Relaxed structures: Fd-3m HfW2(110) on F-43m GaN(110)

1 cell of HfW2(110) on 3 of GaN(110), with [1-10] along [1-1-2]; the film is strained by +3.0% and +3.0% in the plane and −1.9% along its normal. The learned potential PET-MAD placed the film on the substrate, for up to three pairs of terminations. DFT then relaxed up to 6 Å on each side of the interface, with the rest of the substrate held and the rest of the film rigid, and the same atoms of each slab alone.

The interface (36 Ga, 10 Hf, 36 N and 20 W atoms), relaxed in r2SCAN+rVV10:
102
Lattice="3.1795 4.4965 0 -6.359 4.4965 0 0 0 44.8" pbc="T T F"
N -3.177 3.362 6.91
N 0.003 3.362 6.91
N -3.177 7.858 6.91
Ga -1.588 2.466 7.138
Ga 1.592 2.466 7.138
Ga -1.588 6.962 7.138
Ga 0.002 0.015 8.468
Ga -3.177 4.512 8.468
Ga 0.002 4.512 8.468
N -4.768 5.612 8.508
N -1.588 5.612 8.508
N 1.591 5.612 8.508
Ga -1.589 2.258 10.12
Ga 1.591 2.258 10.12
N -3.179 3.382 10.093
N 0.001 3.382 10.093
Ga -1.589 6.754 10.12
N -3.179 7.878 10.093
Ga 0 0 11.686
N -1.59 1.124 11.686
Ga -3.179 4.497 11.686
Ga 0 4.497 11.686
N -4.769 5.621 11.686
N -1.59 5.621 11.686
Ga -1.59 2.248 13.276
Ga 1.59 2.248 13.276
N -3.179 3.372 13.276
N 0 3.372 13.276
Ga -1.59 6.745 13.276
N -3.179 7.869 13.276
Ga 0 0 14.865
N -1.59 1.124 14.865
Ga -3.179 4.497 14.865
Ga 0 4.497 14.865
N -4.769 5.621 14.865
N -1.59 5.621 14.865
Ga -1.59 2.248 16.455
Ga 1.59 2.248 16.455
N -3.179 3.372 16.455
N 0 3.372 16.455
Ga -1.59 6.745 16.455
N -3.179 7.869 16.455
Ga 0 0 18.045
N -1.59 1.124 18.045
Ga -3.179 4.497 18.045
Ga 0 4.497 18.045
N -4.769 5.621 18.045
N -1.59 5.621 18.045
Ga -1.594 2.235 19.641
Ga 1.592 2.257 19.624
N -3.176 3.37 19.622
N -0.008 3.364 19.64
Ga -1.588 6.754 19.615
N -3.175 7.878 19.642
Ga 0.01 0.016 21.243
Ga -3.167 4.509 21.196
Ga -0.021 4.476 21.244
N -4.758 5.633 21.206
N -1.584 5.622 21.186
N 1.574 5.59 21.218
Ga -1.566 6.775 22.732
Ga -1.611 2.155 22.845
Ga 1.593 2.287 22.775
N -0.054 3.322 22.83
N -3.151 3.361 22.76
N -3.146 7.873 22.831
N 1.591 5.433 24.343
N -1.57 5.647 24.264
N -4.78 5.699 24.324
Ga -3.224 4.45 24.355
Ga -0.081 4.237 24.541
Ga -3.059 8.835 24.552
W -1.589 5.998 26.149
Hf -4.741 6.445 26.259
Hf 1.529 5.617 26.356
W -3.225 3.649 26.745
W -0.756 3.772 27.415
W -2.502 8.259 27.394
W -0.002 1.492 28.831
W 1.573 3.743 28.845
Hf -3.213 5.452 28.892
Hf -0.032 6.484 28.939
W -0.821 3.72 30.139
W -2.411 8.228 30.139
W -3.204 3.725 31.457
Hf 1.566 5.411 31.458
W -1.615 5.973 31.456
Hf -4.794 6.536 31.457
W -0.82 3.725 32.768
W -2.41 8.22 32.767
W -0.024 1.477 34.066
W 1.567 3.726 34.066
Hf -3.198 5.407 34.126
Hf -0.03 6.54 34.128
W -0.803 3.713 35.418
W -2.422 8.235 35.417
Hf 1.569 5.408 36.645
Hf -4.792 6.542 36.641
W -3.208 3.725 36.787
W -1.611 5.969 36.782
W -0.773 3.695 37.845
W -2.451 8.25 37.844

The strained slab of Fd-3m HfW2(110) alone (10 Hf and 20 W atoms), relaxed in r2SCAN+rVV10:
30
Lattice="3.1795 4.4965 0 -6.359 4.4965 0 0 0 25.6" pbc="T T F"
W -3.208 3.697 7.069
Hf 1.509 5.42 7.133
W -1.619 5.947 7.069
Hf -4.747 6.471 7.133
W -0.859 3.723 8.197
W -2.378 8.169 8.196
W -0.029 1.449 9.518
W 1.561 3.697 9.518
Hf -3.179 5.363 9.532
Hf -0.058 6.528 9.533
W -0.819 3.693 10.847
W -2.419 8.197 10.846
W -3.209 3.697 12.139
Hf 1.562 5.383 12.14
W -1.619 5.945 12.139
Hf -4.799 6.508 12.14
W -2.414 8.193 13.45
W -0.824 3.697 13.45
W -0.028 1.449 14.748
W 1.562 3.697 14.748
Hf -3.202 5.379 14.808
Hf -0.034 6.512 14.81
W -0.808 3.685 16.101
W -2.427 8.207 16.099
Hf 1.565 5.38 17.328
Hf -4.796 6.514 17.324
W -3.212 3.697 17.469
W -1.616 5.941 17.464
W -0.778 3.667 18.528
W -2.455 8.222 18.527

The interface (36 Ga, 10 Hf, 36 N and 20 W atoms), relaxed in r2SCAN+rVV10:
102
Lattice="3.1795 4.4965 0 -6.359 4.4965 0 0 0 44.8" pbc="T T F"
N -3.177 3.362 7.232
N 0.003 3.362 7.232
N -3.177 7.858 7.232
Ga -1.588 2.466 7.46
Ga 1.592 2.466 7.46
Ga -1.588 6.962 7.46
Ga 0.002 0.015 8.789
Ga -3.177 4.512 8.789
Ga 0.002 4.512 8.789
N -4.768 5.612 8.829
N -1.588 5.612 8.829
N 1.591 5.612 8.829
Ga -1.589 2.258 10.441
Ga 1.591 2.258 10.441
N -3.179 3.382 10.414
N 0.001 3.382 10.414
Ga -1.589 6.754 10.441
N -3.179 7.878 10.414
Ga 0 0 12.007
N -1.59 1.124 12.007
Ga -3.179 4.497 12.007
Ga 0 4.497 12.007
N -4.769 5.621 12.007
N -1.59 5.621 12.007
Ga -1.59 2.248 13.597
Ga 1.59 2.248 13.597
N -3.179 3.372 13.597
N 0 3.372 13.597
Ga -1.59 6.745 13.597
N -3.179 7.869 13.597
Ga 0 0 15.187
N -1.59 1.124 15.187
Ga -3.179 4.497 15.187
Ga 0 4.497 15.187
N -4.769 5.621 15.187
N -1.59 5.621 15.187
Ga -1.59 2.248 16.776
Ga 1.59 2.248 16.776
N -3.179 3.372 16.776
N 0 3.372 16.776
Ga -1.59 6.745 16.776
N -3.179 7.869 16.776
Ga 0 0 18.366
N -1.59 1.124 18.366
Ga -3.179 4.497 18.366
Ga 0 4.497 18.366
N -4.769 5.621 18.366
N -1.59 5.621 18.366
Ga 1.591 2.256 19.928
Ga -1.593 6.754 19.941
Ga -1.587 2.241 19.974
N -3.174 3.365 19.952
N -0.001 3.374 19.955
N -3.183 7.875 19.958
Ga -3.166 4.483 21.544
Ga -0.006 4.508 21.541
N -4.761 5.598 21.479
N -1.593 5.624 21.521
Ga -0.005 0.011 21.555
N -1.592 1.128 21.582
Ga 1.578 2.261 23.001
N -0.012 3.361 23.107
Ga -1.582 6.777 23.068
N -3.189 7.846 23.125
Ga -1.585 2.219 23.23
N -3.161 3.371 23.15
N -4.849 5.564 24.509
N -1.539 5.622 24.666
N -1.575 1.117 24.846
Ga 0.012 4.424 24.769
Ga -3.18 4.571 24.792
Ga -3.219 8.743 24.886
W 0.968 2.314 25.94
W -0.803 6.913 26.036
Hf 1.601 5.418 27.119
Hf -1.571 4.218 27.346
W -4.72 4.763 27.334
W -3.189 7.075 27.276
W 0.802 2.545 28.57
W -0.755 7.036 28.569
W -1.554 2.534 29.885
W 0.03 4.791 29.863
Hf -3.158 5.357 29.879
Hf -3.156 8.736 29.864
W 0.824 2.544 31.179
W -0.766 7.039 31.178
Hf -1.56 4.229 32.49
W -4.74 4.792 32.489
Hf 1.619 5.355 32.49
W -3.151 7.04 32.489
W 0.822 2.545 33.784
W -0.761 7.036 33.782
W -1.559 2.543 35.124
W 0.031 4.791 35.123
Hf -3.177 5.372 35.106
Hf -3.119 8.704 35.105
W 0.828 2.544 36.493
W -0.758 7.035 36.487
Hf -1.601 4.262 37.502
Hf 1.676 5.319 37.504
W -4.742 4.791 37.554
W -3.145 7.048 37.556

The strained slab of Fd-3m HfW2(110) alone (10 Hf and 20 W atoms), relaxed in r2SCAN+rVV10:
30
Lattice="3.1795 4.4965 0 -6.359 4.4965 0 0 0 25.6" pbc="T T F"
W 0.783 2.582 7.095
W -0.771 7.048 7.095
W -4.762 4.816 8.184
W -3.172 7.065 8.182
Hf -1.569 4.247 8.316
Hf 1.585 5.388 8.316
W 0.799 2.571 9.522
W -0.783 7.062 9.523
Hf -3.179 5.385 10.834
Hf -3.163 8.746 10.834
W -1.582 2.569 10.882
W 0.008 4.817 10.882
W -0.787 7.064 12.15
W 0.803 2.569 12.15
Hf -1.581 4.255 13.462
W -4.761 4.817 13.46
Hf 1.598 5.38 13.461
W -3.172 7.066 13.461
W 0.801 2.571 14.755
W -0.781 7.062 14.754
W -1.58 2.569 16.096
W 0.01 4.816 16.095
Hf -3.198 5.398 16.078
Hf -3.14 8.729 16.076
W 0.807 2.569 17.465
W -0.779 7.061 17.459
Hf -1.622 4.287 18.474
W -4.763 4.816 18.526
Hf 1.655 5.344 18.475
W -3.166 7.073 18.528

The interface (36 Ga, 10 Hf, 36 N and 20 W atoms), relaxed in r2SCAN+rVV10:
102
Lattice="3.1795 4.4965 0 -6.359 4.4965 0 0 0 44.8" pbc="T T F"
N -3.177 3.362 6.811
N 0.003 3.362 6.811
N -3.177 7.858 6.811
Ga -1.588 2.466 7.039
Ga 1.592 2.466 7.039
Ga -1.588 6.962 7.039
Ga 0.002 0.015 8.369
Ga -3.177 4.512 8.369
Ga 0.002 4.512 8.369
N -4.768 5.612 8.409
N -1.588 5.612 8.409
N 1.591 5.612 8.409
Ga -1.589 2.258 10.021
Ga 1.591 2.258 10.021
N -3.179 3.382 9.994
N 0.001 3.382 9.994
Ga -1.589 6.754 10.021
N -3.179 7.878 9.994
Ga 0 0 11.587
N -1.59 1.124 11.587
Ga -3.179 4.497 11.587
Ga 0 4.497 11.587
N -4.769 5.621 11.587
N -1.59 5.621 11.587
Ga -1.59 2.248 13.177
Ga 1.59 2.248 13.177
N -3.179 3.372 13.177
N 0 3.372 13.177
Ga -1.59 6.745 13.177
N -3.179 7.869 13.177
Ga 0 0 14.766
N -1.59 1.124 14.766
Ga -3.179 4.497 14.766
Ga 0 4.497 14.766
N -4.769 5.621 14.766
N -1.59 5.621 14.766
Ga -1.59 2.248 16.356
Ga 1.59 2.248 16.356
N -3.179 3.372 16.356
N 0 3.372 16.356
Ga -1.59 6.745 16.356
N -3.179 7.869 16.356
Ga 0 0 17.946
N -1.59 1.124 17.946
Ga -3.179 4.497 17.946
Ga 0 4.497 17.946
N -4.769 5.621 17.946
N -1.59 5.621 17.946
Ga -1.591 2.243 19.544
Ga 1.586 2.256 19.532
N -3.181 3.366 19.521
N -0.004 3.374 19.545
Ga -1.592 6.75 19.513
N -3.18 7.873 19.531
Ga -0.007 0.02 21.117
Ga -3.184 4.503 21.088
N -4.767 5.624 21.115
N -1.59 5.607 21.084
N 1.578 5.621 21.132
Ga 0.001 4.484 21.16
Ga -1.589 6.766 22.61
Ga 1.587 2.263 22.706
N -0.005 3.34 22.739
N -3.168 3.372 22.681
N -3.175 7.87 22.682
Ga -1.587 2.212 22.763
Ga -3.092 4.647 24.189
N -1.444 5.604 24.197
N 1.583 5.582 24.308
N -4.767 5.678 24.273
Ga -3.154 8.909 24.346
Ga 0.093 4.25 24.479
W -0.822 7.118 25.375
W -4.692 5.454 26.323
Hf -1.588 1.382 26.423
Hf -1.657 4.765 26.626
W -3.094 7.54 26.638
W 0.801 3.091 27.633
W -3.948 3.107 27.841
Hf 0.026 0.309 29.066
W -1.557 3.078 29.074
W 0.029 5.331 29.099
Hf -3.202 5.918 29.114
W -3.954 3.107 30.41
W 0.816 3.105 30.358
Hf -1.579 1.43 31.698
Hf -1.577 4.801 31.698
W -4.758 5.363 31.697
W -3.168 7.612 31.697
W -3.954 3.108 32.97
W 0.814 3.108 33.006
W -1.55 3.114 34.308
W 0.023 5.337 34.308
Hf -3.2 5.948 34.321
Hf 0.016 0.3 34.367
W -3.953 3.108 35.557
W 0.796 3.123 35.767
Hf -1.665 1.491 36.789
Hf -1.667 4.868 36.797
W -4.742 5.39 36.886
W -3.19 7.59 36.889
W -4.01 3.143 37.979

The strained slab of Fd-3m HfW2(110) alone (10 Hf and 20 W atoms), relaxed in r2SCAN+rVV10:
30
Lattice="3.1795 4.4965 0 -6.359 4.4965 0 0 0 25.6" pbc="T T F"
W -3.999 3.106 6.49
W -4.766 5.355 7.607
W -3.196 7.576 7.607
Hf -1.664 1.455 7.727
Hf -1.685 4.843 7.712
W 0.853 3.047 8.821
W -4.001 3.108 8.925
Hf 0.008 0.273 10.168
W -1.582 3.088 10.197
W 0.003 5.33 10.197
Hf -3.203 5.916 10.206
W -3.972 3.087 11.52
W 0.804 3.082 11.483
Hf -1.587 1.401 12.804
Hf -1.586 4.772 12.804
W -4.766 5.335 12.803
W -3.177 7.583 12.803
W -3.962 3.079 14.076
W 0.806 3.08 14.112
W -1.558 3.085 15.414
W 0.014 5.309 15.414
Hf -3.209 5.92 15.427
Hf 0.007 0.272 15.473
W -3.961 3.079 16.663
W 0.788 3.095 16.873
Hf -1.674 1.463 17.895
Hf -1.676 4.84 17.903
W -4.751 5.361 17.991
W -3.199 7.561 17.995
W -4.019 3.114 19.085
